Relaxed crystal structures

CaRu2O6 (P-31m), relaxed in r2SCAN+rVV10:
{"group": "P-31m", "cell": {"a": 5.168, "c": 4.849}, "sites": [["Ca", "1a", 0, 0, 0], ["Ru", "2d", "1/3", "2/3", 0.5], ["O", "6k", 0.3714, 0, 0.2845]]}

PbMn2O6 (P-31m), relaxed in r2SCAN+rVV10:
{"group": "P-31m", "cell": {"a": 4.91, "c": 4.567}, "sites": [["Pb", "1a", 0, 0, 0], ["Mn", "2d", "1/3", "2/3", 0.5], ["O", "6k", 0.3666, 0, 0.2737]]}

Mn2SnO6 (P-31m), relaxed in r2SCAN+rVV10:
{"group": "P-31m", "cell": {"a": 4.837, "c": 4.415}, "sites": [["Sn", "1a", 0, 0, 0], ["Mn", "2d", "1/3", "2/3", 0.5], ["O", "6k", 0.3534, 0, 0.2665]]}

PbTi2O6 (P-31m), relaxed in r2SCAN+rVV10:
{"group": "P-31m", "cell": {"a": 5.083, "c": 4.555}, "sites": [["Pb", "1a", 0, 0, 0], ["Ti", "2d", "1/3", "2/3", 0.5], ["O", "6k", 0.3551, 0, 0.2701]]}

Al2UO6 (P-31m), relaxed in r2SCANh:
{"group": "P-31m", "cell": {"a": 4.843, "c": 4.566}, "sites": [["U", "1a", 0, 0, 0], ["Al", "2d", "1/3", "2/3", 0.5], ["O", "6k", 0.3474, 0, 0.2723]]}

PbSi2O6 (P-31m), relaxed in PBE0:
{"group": "P-31m", "cell": {"a": 4.692, "c": 4.526}, "sites": [["Pb", "1a", 0, 0, 0], ["Si", "2d", "1/3", "2/3", 0.5], ["O", "6k", 0.3712, 0, 0.2868]]}
